Relaxed crystal structures

CuAlO2 (P63/mmc), relaxed in r2SCAN+U+rVV10:
{"group": "P6_3/mmc", "cell": {"a": 2.836, "c": 11.319}, "sites": [["Cu", "2c", "1/3", "2/3", 0.25], ["Al", "2a", 0, 0, 0], ["O", "4f", "1/3", "2/3", 0.0851]]}

CuMo2O7 (P2/c), relaxed in r2SCAN+U+rVV10:
{"group": "P2/c", "cell": {"a": 10.728, "b": 7.822, "c": 10.589, "beta": 90.9}, "sites": [["Cu", "2e", 0, 0.0449, 0.25], ["Cu", "4g", 0.3606, 0.4384, 0.9285], ["Mo", "4g", 0.0066, 0.2996, 0.5313], ["Mo", "4g", 0.3318, 0.2471, 0.6422], ["Mo", "4g", 0.3395, 0.2032, 0.207], ["O", "2f", 0.5, 0.121, 0.25], ["O", "4g", 0.0055, 0.2227, 0.1219], ["O", "4g", 0.0409, 0.1309, 0.8734], ["O", "4g", 0.0993, 0.4678, 0.9411], ["O", "4g", 0.1686, 0.3041, 0.6112], ["O", "4g", 0.2167, 0.0822, 0.2594], ["O", "4g", 0.3082, 0.2824, 0.0545], ["O", "4g", 0.3425, 0.388, 0.3028], ["O", "4g", 0.3671, 0.2566, 0.8042], ["O", "4g", 0.3671, 0.0478, 0.5835], ["O", "4g", 0.4187, 0.3997, 0.5575]]}

CuGaO2 (R-3m), relaxed in r2SCAN+U+rVV10:
{"group": "R-3m", "cell": {"a": 2.952, "c": 17.201}, "sites": [["Cu", "3a", 0, 0, 0], ["Ga", "3b", 0, 0, 0.5], ["O", "6c", 0, 0, 0.108]]}
